Relaxed crystal structures

GdCrF6 (R-3), relaxed in r2SCAN+U:
{"group": "R-3", "cell": {"a": 5.403, "c": 14.439}, "sites": [["Gd", "3a", 0, 0, 0], ["Cr", "3b", 0, 0, 0.5], ["F", "18f", 0.0298, 0.3988, 0.2437]]}

Na5Cr3F14 (P21/c), relaxed in r2SCAN+U:
{"group": "P2_1/c", "cell": {"a": 7.242, "b": 7.169, "c": 12.626, "beta": 124.38}, "sites": [["Na", "2a", 0, 0, 0], ["Na", "4e", 0.0101, 0.2314, 0.7361], ["Na", "4e", 0.4903, 0.6907, 0.2498], ["Cr", "2b", 0.5, 0, 0], ["Cr", "2c", 0, 0, 0.5], ["Cr", "2d", 0.5, 0, 0.5], ["F", "4e", 0.1052, 0.6601, 0.1431], ["F", "4e", 0.1491, 0.2097, 0.6086], ["F", "4e", 0.1819, 0.5038, 0.3842], ["F", "4e", 0.255, 0.5847, 0.0035], ["F", "4e", 0.3028, 0.0522, 0.3234], ["F", "4e", 0.4554, 0.5674, 0.63], ["F", "4e", 0.4811, 0.2478, 0.5495]]}
